Relaxed structures from a DFT study of these cases:
- a 2-atom Al cluster on monolayer h-BN
- a single Al adatom on monolayer h-BN
- a 3-atom Al cluster on monolayer h-BN
- a 4-atom Al cluster on monolayer h-BN
- a 5-atom Al cluster on monolayer h-BN
- a 6-atom Al cluster on monolayer h-BN

They can include metastable forms and reference structures, such as a clean host or a free molecule. Learned potentials proposed many of the starting structures, and made any amorphous part.

A slab (Al5B25N25, net moment 1 μB), relaxed in PBEsol:
55
Lattice="12.5185 0 0 6.2592 10.8413 0 0 0 18.5311" pbc="T T F"
B 0 0 2.018
B 2.504 0.001 2.016
B 5.008 0.001 1.999
B 7.511 0.001 1.999
B 10.014 0 2.005
N 1.252 0.723 2.019
N 3.755 0.723 2.01
N 6.259 0.723 2.001
N 8.762 0.723 1.999
N 11.267 0.722 2.01
B 1.253 2.167 2.016
B 3.757 2.167 2.015
B 6.259 2.168 2.005
B 8.762 2.167 1.995
B 11.266 2.167 2.002
N 2.505 2.89 2.016
N 5.008 2.891 2.011
N 7.511 2.891 1.997
N 10.014 2.891 1.987
N 12.518 2.89 2.006
B 2.507 4.335 2.01
B 5.008 4.336 2.009
B 7.51 4.336 1.994
B 10.011 4.336 1.989
B 12.519 4.333 2.002
N 3.756 5.059 2.007
N 6.259 5.059 2.003
N 8.761 5.059 1.977
N 11.267 5.058 1.99
N 13.771 5.059 2.003
B 3.757 6.505 2.001
B 6.259 6.504 2.008
B 8.761 6.504 1.999
B 11.267 6.504 2.002
B 13.774 6.506 1.999
N 5.007 7.227 2.008
N 7.511 7.227 2.009
N 10.015 7.227 2.006
N 12.519 7.228 2.005
N 15.023 7.228 1.983
B 5.008 8.673 2.011
B 7.511 8.673 2.017
B 10.015 8.676 2.005
B 12.517 8.678 1.998
B 15.023 8.674 1.994
N 6.259 9.396 2.019
N 8.763 9.396 2.014
N 11.266 9.397 1.981
N 13.771 9.396 1.993
N 16.274 9.396 2.004
Al 10.693 4.567 5.255
Al 13.93 5.378 5.283
Al 10.41 7.161 5.342
Al 12.938 7.783 5.279
Al 12.125 5.631 6.973

A slab (Al5B25N25, net moment 1 μB), relaxed in rev-vdW-DF2:
55
Lattice="12.5465 0 0 6.2732 10.8656 0 0 0 18.5725" pbc="T T F"
B 0 0 2.03
B 2.51 0.001 2.028
B 5.019 0.001 2.008
B 7.527 0.001 2.007
B 10.037 0 2.016
N 1.255 0.725 2.03
N 3.764 0.724 2.023
N 6.273 0.724 2.013
N 8.782 0.724 2.01
N 11.292 0.724 2.019
B 1.255 2.173 2.021
B 3.765 2.172 2.026
B 6.273 2.173 2.02
B 8.781 2.172 2.003
B 11.291 2.171 2.004
N 2.51 2.897 2.02
N 5.019 2.898 2.025
N 7.528 2.897 2.01
N 10.037 2.897 1.988
N 12.546 2.897 2.004
B 2.512 4.344 2.008
B 5.019 4.346 2.02
B 7.527 4.346 2.003
B 10.034 4.345 1.983
B 12.547 4.343 1.993
N 3.764 5.07 2.01
N 6.273 5.071 2.015
N 8.781 5.071 1.979
N 11.292 5.07 1.981
N 13.801 5.071 1.994
B 3.765 6.519 2.003
B 6.273 6.519 2.02
B 8.78 6.518 2
B 11.292 6.518 1.991
B 13.805 6.521 1.987
N 5.018 7.243 2.017
N 7.528 7.243 2.018
N 10.038 7.243 2.005
N 12.547 7.244 1.995
N 15.057 7.244 1.98
B 5.019 8.692 2.023
B 7.528 8.692 2.028
B 10.037 8.696 2.006
B 12.545 8.697 1.991
B 15.057 8.693 1.995
N 6.274 9.417 2.032
N 8.783 9.417 2.022
N 11.291 9.418 1.983
N 13.801 9.417 1.993
N 16.311 9.417 2.012
Al 10.664 4.549 5.347
Al 12.966 7.805 5.34
Al 13.991 5.38 5.371
Al 10.413 7.18 5.413
Al 12.146 5.619 7.054

A slab (Al6B25N25), relaxed in r2SCAN+rVV10:
56
Lattice="12.4975 0 0 6.2488 10.8232 0 0 0 18.5" pbc="T T F"
N 7.499 2.886 1.934
B 0.002 0 2
B 2.5 0 2.025
B 4.999 0 2.011
B 10.002 -0.001 1.974
N 1.25 0.721 2.021
N 3.75 0.721 2.02
N 6.25 0.721 1.975
N 8.749 0.721 1.978
N 11.249 0.721 1.974
B 1.25 2.164 2.027
B 3.748 2.163 2.015
B 6.251 2.163 1.97
B 8.747 2.167 1.969
B 11.249 2.163 2.002
N 2.5 2.886 2.025
N 4.999 2.886 1.993
N 9.998 2.886 1.995
N 12.497 2.886 2.025
B 2.499 4.329 2.015
B 4.996 4.329 1.991
B 7.501 4.327 1.973
B 9.998 4.331 2.007
B 12.497 4.329 2.03
N 3.748 5.052 1.984
N 6.248 5.052 1.99
N 8.748 5.051 1.985
N 11.247 5.05 2.026
N 13.747 5.051 2.026
B 6.25 6.498 1.985
B 8.749 6.494 2.006
B 11.248 6.494 2.03
B 13.746 6.493 2.018
B 16.245 6.494 1.984
N 4.999 7.216 1.976
N 7.499 7.217 1.991
N 9.998 7.215 2.026
N 12.497 7.215 2.026
N 14.996 7.216 1.996
B 5.001 8.66 1.982
B 7.5 8.66 2.006
B 9.998 8.658 2.028
B 12.496 8.658 2.016
B 14.996 8.658 1.986
N 6.249 9.38 1.996
N 8.749 9.38 2.022
N 11.248 9.38 2.023
N 13.747 9.379 1.99
N 16.247 9.38 1.974
B 13.745 10.821 1.981
Al 9.077 0.02 5.24
Al 5.852 5.653 5.211
Al 9.713 2.479 5.507
Al 5.21 3.192 5.469
Al 7.043 1.554 5.787
Al 7.876 4.116 5.797

A slab (Al6B25N25), relaxed in r2SCAN+rVV10:
56
Lattice="12.4975 0 0 6.2488 10.8232 0 0 0 18.5" pbc="T T F"
B 2.499 0.001 1.927
N 1.25 0.722 1.915
N 3.749 0.721 1.914
B 13.744 2.165 1.941
N 2.499 2.886 1.949
B 7.499 -0.001 2.014
B 9.998 0.001 2.02
B 12.497 0.005 1.975
N 6.249 0.721 1.988
N 8.749 0.721 2.025
N 11.248 0.722 1.989
B 3.746 2.162 1.957
B 6.252 2.162 2.013
B 8.749 2.164 2.027
B 11.247 2.166 1.99
N 4.997 2.885 2.018
N 7.498 2.886 2.029
N 9.998 2.886 2.017
N 12.497 2.887 1.963
B 4.998 4.333 2.018
B 7.499 4.329 2.036
B 9.998 4.329 2.023
B 12.497 4.329 1.994
B 14.997 4.332 1.984
N 3.749 5.052 1.998
N 6.248 5.051 2.035
N 8.748 5.051 2.031
N 11.248 5.051 2.015
N 13.747 5.051 2.001
B 6.249 6.494 2.032
B 8.749 6.493 2.019
B 11.249 6.493 2.016
B 13.747 6.495 2.02
B 16.246 6.495 2.027
N 4.999 7.216 2.036
N 7.499 7.215 2.01
N 9.998 7.216 2.007
N 12.498 7.215 2.016
N 14.997 7.216 2.03
B 7.502 8.656 1.998
B 10.001 8.658 1.975
B 12.498 8.658 2.002
B 14.996 8.659 2.031
B 17.493 8.658 2.031
N 6.25 9.381 2.023
N 8.749 9.38 1.955
N 11.249 9.38 1.964
N 13.748 9.38 2.017
N 16.247 9.38 2.028
B 11.249 10.822 1.958
Al 4.991 2.813 5.301
Al 6.196 9.42 5.285
Al 2.436 2.995 5.38
Al 8.746 9.23 5.42
Al 3.805 0.502 5.597
Al 1.131 0.902 5.628

A slab (Al6B25N25), relaxed in r2SCAN+rVV10:
56
Lattice="12.4975 0 0 6.2488 10.8232 0 0 0 18.5" pbc="T T F"
N 3.75 5.05 1.949
N 13.747 5.051 1.95
N 14.997 7.216 1.946
B 0 0 2.019
B 2.499 0 2.019
B 4.999 0 2.018
B 7.498 0.001 2.016
B 9.999 0.001 2.017
N 1.249 0.722 2.014
N 3.749 0.721 2.014
N 6.249 0.721 2.02
N 8.749 0.721 2.023
N 11.248 0.722 2.021
B 1.25 2.164 1.996
B 3.749 2.163 1.995
B 6.25 2.164 2.016
B 8.748 2.164 2.027
B 11.247 2.165 2.017
N 2.5 2.886 1.97
N 4.999 2.886 1.996
N 7.499 2.886 2.024
N 9.998 2.886 2.024
N 12.497 2.886 1.996
B 2.5 4.326 1.953
B 5.002 4.327 1.979
B 7.499 4.329 2.018
B 9.997 4.329 2.018
B 12.495 4.328 1.98
N 6.249 5.051 1.998
N 8.748 5.051 2.021
N 11.248 5.051 1.997
B 3.752 6.495 1.954
B 6.25 6.494 1.999
B 8.748 6.494 2.02
B 11.247 6.494 1.997
B 13.745 6.495 1.953
N 4.999 7.215 1.975
N 7.498 7.216 2.016
N 9.998 7.215 2.015
N 12.497 7.215 1.972
B 5 8.659 1.998
B 7.499 8.659 2.02
B 9.998 8.659 2.019
B 12.497 8.659 1.996
B 14.997 8.661 1.977
N 6.249 9.38 2.015
N 8.748 9.38 2.023
N 11.248 9.38 2.014
N 13.747 9.38 1.996
N 16.247 9.38 1.996
Al 3.896 4.908 5.367
Al 13.595 4.947 5.366
Al 14.978 7.419 5.373
Al 2.52 4.091 7.351
Al 3.885 6.576 7.379
Al 13.595 6.63 7.364

A slab (Al6B25N25), relaxed in r2SCAN+rVV10:
56
Lattice="12.4975 0 0 6.2488 10.8232 0 0 0 18.5" pbc="T T F"
N 13.748 9.38 1.949
B 0 0 2.014
B 2.499 -0.001 2.012
B 4.997 0 1.976
B 7.501 0.001 1.961
B 9.999 0.002 1.981
N 1.249 0.721 2.02
N 3.749 0.721 2.001
N 6.25 0.722 1.972
N 8.749 0.722 1.968
N 11.248 0.723 2.004
B 1.249 2.164 2.021
B 3.749 2.164 2.013
B 6.249 2.167 1.999
B 8.749 2.166 2
B 11.248 2.166 2.015
N 2.499 2.885 2.019
N 4.999 2.886 2.013
N 7.499 2.886 2.01
N 9.998 2.887 2.014
N 12.498 2.887 2.021
B 2.5 4.328 2.012
B 4.999 4.33 2.019
B 7.498 4.33 2.023
B 9.998 4.33 2.021
B 12.498 4.33 2.014
N 3.749 5.051 2.009
N 6.249 5.05 2.024
N 8.748 5.051 2.025
N 11.248 5.052 2.014
N 13.748 5.051 2.001
B 3.75 6.493 1.993
B 6.249 6.493 2.021
B 8.748 6.494 2.022
B 11.246 6.494 1.998
B 13.749 6.492 1.976
N 4.999 7.216 2.006
N 7.498 7.215 2.023
N 9.998 7.216 2.006
N 12.498 7.216 1.971
N 14.997 7.214 1.958
B 5.001 8.658 1.997
B 7.499 8.657 2.018
B 9.997 8.659 1.994
B 12.495 8.66 1.957
B 14.998 8.656 1.958
N 6.249 9.38 2.013
N 8.748 9.38 2.009
N 11.247 9.381 1.958
N 16.247 9.38 1.972
Al 12.956 7.95 5.395
Al 15.388 9.357 5.399
Al 12.861 10.765 5.4
Al 14.626 7.965 7.387
Al 12.085 9.381 7.389
Al 14.515 10.77 7.407

A slab (Al6B25N25), relaxed in PBEsol:
56
Lattice="12.5185 0 0 6.2592 10.8413 0 0 0 18.5311" pbc="T T F"
B 2.504 0.002 1.945
N 1.252 0.723 1.929
N 3.756 0.722 1.926
B 10.014 0.001 2.017
B 12.518 0.007 1.997
N 6.26 0.722 1.987
N 8.763 0.723 2.014
N 11.266 0.724 1.993
B 3.752 2.164 1.982
B 6.263 2.164 2.024
B 8.764 2.168 2.018
B 11.266 2.17 1.986
B 13.766 2.168 1.958
N 2.502 2.891 1.971
N 5.006 2.89 2.041
N 7.511 2.89 2.029
N 10.014 2.891 2.003
N 12.517 2.892 1.964
B 5.006 4.341 2.038
B 7.512 4.336 2.038
B 10.015 4.336 2.01
B 12.517 4.337 1.989
B 15.022 4.34 2.001
N 3.756 5.061 2.011
N 6.258 5.059 2.047
N 8.762 5.059 2.023
N 11.266 5.059 1.999
N 13.77 5.059 1.999
B 6.26 6.505 2.043
B 8.764 6.504 2.016
B 11.268 6.504 2.001
B 13.77 6.505 2.01
B 16.273 6.506 2.031
N 5.008 7.228 2.048
N 7.511 7.226 2.02
N 10.015 7.228 2
N 12.519 7.227 1.998
N 15.022 7.228 2.022
B 7.515 8.67 2.03
B 10.02 8.672 1.977
B 12.52 8.673 1.987
B 15.021 8.673 2.021
B 17.521 8.671 2.05
N 8.765 9.396 1.974
N 11.269 9.395 1.956
N 13.771 9.396 2
N 16.274 9.396 2.03
B 11.268 10.84 1.961
B 13.771 10.84 2.003
N 6.26 9.398 2.055
Al 6.163 9.512 5.104
Al 4.993 2.732 5.181
Al 2.439 3.031 5.214
Al 8.717 9.22 5.234
Al 1.123 0.951 5.546
Al 3.766 0.457 5.599

A slab (Al6B25N25), relaxed in rev-vdW-DF2:
56
Lattice="12.5465 0 0 6.2732 10.8656 0 0 0 18.5725" pbc="T T F"
B 2.509 0.001 1.937
N 1.254 0.724 1.927
N 3.764 0.724 1.926
B 7.529 -0.001 2.022
B 10.037 0.001 2.028
B 12.546 0.004 1.98
N 6.274 0.724 1.995
N 8.783 0.724 2.034
N 11.292 0.725 2
B 3.761 2.17 1.965
B 6.276 2.17 2.017
B 8.783 2.172 2.037
B 11.291 2.174 2.004
B 13.798 2.173 1.955
N 2.508 2.898 1.964
N 5.017 2.897 2.018
N 7.527 2.897 2.038
N 10.037 2.897 2.03
N 12.546 2.898 1.979
B 5.017 4.349 2.021
B 7.528 4.346 2.043
B 10.037 4.346 2.035
B 12.546 4.346 2.006
B 15.056 4.349 1.994
N 3.764 5.072 2.004
N 6.272 5.07 2.041
N 8.782 5.07 2.04
N 11.292 5.071 2.026
N 13.801 5.071 2.009
B 6.273 6.52 2.035
B 8.783 6.519 2.023
B 11.293 6.519 2.024
B 13.801 6.52 2.028
B 16.309 6.52 2.031
N 5.019 7.244 2.04
N 7.528 7.243 2.013
N 10.037 7.244 2.014
N 12.547 7.244 2.024
N 15.056 7.244 2.037
B 7.53 8.69 2.001
B 10.04 8.692 1.982
B 12.547 8.692 2.01
B 15.055 8.693 2.038
B 17.563 8.692 2.034
N 6.274 9.418 2.018
N 8.784 9.417 1.966
N 11.293 9.416 1.971
N 13.802 9.417 2.025
N 16.311 9.417 2.035
B 11.293 10.864 1.965
Al 4.991 2.774 5.348
Al 2.415 3.093 5.354
Al 8.776 9.152 5.394
Al 6.193 9.488 5.354
Al 3.81 0.417 5.596
Al 1.15 0.956 5.635

A slab (Al6B25N25), relaxed in PBEsol:
56
Lattice="12.5185 0 0 6.2592 10.8413 0 0 0 18.5311" pbc="T T F"
B 0 0 2.008
B 2.503 0 2.005
B 5.007 0 2.008
B 7.511 0.002 2.012
B 10.015 0.001 2.012
N 1.251 0.723 2.003
N 3.755 0.723 2.004
N 6.259 0.723 2.011
N 8.763 0.723 2.015
N 11.267 0.723 2.01
B 1.252 2.167 1.998
B 3.756 2.167 1.999
B 6.261 2.167 2.012
B 8.763 2.168 2.017
B 11.265 2.168 2.011
N 2.504 2.89 1.983
N 5.008 2.89 2.004
N 7.511 2.891 2.014
N 10.014 2.891 2.014
N 12.518 2.891 2.001
B 2.504 4.331 1.994
B 5.012 4.334 2.003
B 7.512 4.336 2.012
B 10.013 4.336 2.011
B 12.514 4.334 2
N 3.757 5.059 1.995
N 6.26 5.059 2.003
N 8.763 5.059 2.01
N 11.266 5.059 2.002
N 13.77 5.059 1.991
B 3.76 6.507 1.997
B 6.261 6.506 2
B 8.763 6.505 2.008
B 11.265 6.505 1.999
B 13.765 6.507 1.995
N 5.008 7.228 1.985
N 7.511 7.228 2.004
N 10.015 7.227 2.003
N 12.518 7.228 1.984
N 15.022 7.228 1.996
B 5.009 8.674 2.001
B 7.511 8.673 2.006
B 10.014 8.673 2.006
B 12.517 8.674 2
B 15.022 8.678 2.004
N 6.259 9.396 2.004
N 8.763 9.396 2.006
N 11.267 9.396 2.004
N 13.77 9.397 2.005
N 16.274 9.396 2.005
Al 3.96 4.941 5.188
Al 13.569 4.95 5.2
Al 15.033 7.462 5.186
Al 2.514 4.104 7.129
Al 3.97 6.625 7.126
Al 13.582 6.641 7.129

A slab (Al6B25N25), relaxed in rev-vdW-DF2:
56
Lattice="12.5465 0 0 6.2732 10.8656 0 0 0 18.5725" pbc="T T F"
B 0 0 2.027
B 2.51 -0.001 2.027
B 5.019 0 2.027
B 7.527 0.001 2.025
B 10.037 0.002 2.025
N 1.255 0.724 2.021
N 3.764 0.725 2.021
N 6.273 0.725 2.028
N 8.782 0.725 2.032
N 11.291 0.724 2.028
B 1.254 2.171 2
B 3.764 2.172 2.001
B 6.274 2.173 2.024
B 8.783 2.174 2.036
B 11.291 2.172 2.023
N 2.509 2.897 1.975
N 5.019 2.898 2.003
N 7.528 2.897 2.031
N 10.038 2.897 2.03
N 12.546 2.897 2.001
B 2.509 4.341 1.964
B 5.022 4.345 1.988
B 7.529 4.346 2.024
B 10.037 4.346 2.023
B 12.543 4.344 1.986
N 3.764 5.071 1.966
N 6.274 5.07 2.003
N 8.783 5.07 2.028
N 11.292 5.071 2.001
N 13.8 5.071 1.963
B 3.768 6.522 1.967
B 6.274 6.519 2.002
B 8.783 6.519 2.027
B 11.291 6.52 2.001
B 13.797 6.522 1.965
N 5.019 7.244 1.977
N 7.528 7.243 2.022
N 10.037 7.244 2.021
N 12.546 7.244 1.976
N 15.056 7.245 1.968
B 5.019 8.693 2.003
B 7.528 8.692 2.028
B 10.037 8.693 2.027
B 12.546 8.693 2.002
B 15.056 8.697 1.99
N 6.273 9.417 2.022
N 8.782 9.416 2.032
N 11.292 9.417 2.022
N 13.801 9.417 2.004
N 16.311 9.418 2.004
Al 3.988 4.938 5.264
Al 13.579 4.946 5.276
Al 15.067 7.497 5.26
Al 2.518 4.088 7.197
Al 3.996 6.647 7.196
Al 13.593 6.664 7.199
